Relaxed crystal structures

CsInI4 (P21/c), relaxed in HSEsol:
{"group": "P2_1/c", "cell": {"a": 7.374, "b": 18.628, "c": 8.492, "beta": 106.31}, "sites": [["Cs", "4e", 0.1863, 0.1287, 0.2919], ["In", "4e", 0.1951, 0.6279, 0.7974], ["I", "4e", 0.1809, 0.1584, 0.7946], ["I", "4e", 0.2753, 0.5488, 0.0781], ["I", "4e", 0.2766, 0.5487, 0.5595], ["I", "4e", 0.3819, 0.7466, 0.3665]]}

InI (Cmcm), relaxed in HSEsol:
{"group": "Cmcm", "cell": {"a": 4.765, "b": 12.522, "c": 4.731}, "sites": [["In", "4c", 0, 0.4006, 0.25], ["I", "4c", 0, 0.1458, 0.25]]}

InI2 (Pnna), relaxed in HSEsol:
{"group": "Pnna", "cell": {"a": 8.346, "b": 10.864, "c": 11.115}, "sites": [["In", "4d", 0.6556, 0.25, 0.25], ["In", "4c", 0.25, 0, 0.177], ["I", "8e", 0.3437, 0.1964, 0.0437], ["I", "8e", 0.9898, 0.0469, 0.317]]}

InSn2I5 (I4/mcm), relaxed in HSEsol:
{"group": "I4/mcm", "cell": {"a": 8.652, "c": 15.122}, "sites": [["In", "4a", 0, 0, 0.25], ["Sn", "8h", 0.168, 0.668, 0], ["I", "4c", 0, 0, 0], ["I", "16l", 0.1591, 0.6591, 0.3597]]}

CdIn4I4Br2 (P4/mnc), relaxed in HSEsol:
{"group": "P4/mnc", "cell": {"a": 8.596, "c": 9.907}, "sites": [["Cd", "2a", 0, 0, 0], ["In", "8g", 0.3574, 0.8574, 0.25], ["Br", "4e", 0, 0, 0.2694], ["I", "8h", 0.3119, 0.1615, 0]]}

CaIn4I6 (P4/mnc), relaxed in HSEsol:
{"group": "P4/mnc", "cell": {"a": 8.95, "c": 10.038}, "sites": [["Ca", "2a", 0, 0, 0], ["In", "8g", 0.3532, 0.8532, 0.25], ["I", "4e", 0, 0, 0.2992], ["I", "8h", 0.3114, 0.1509, 0]]}
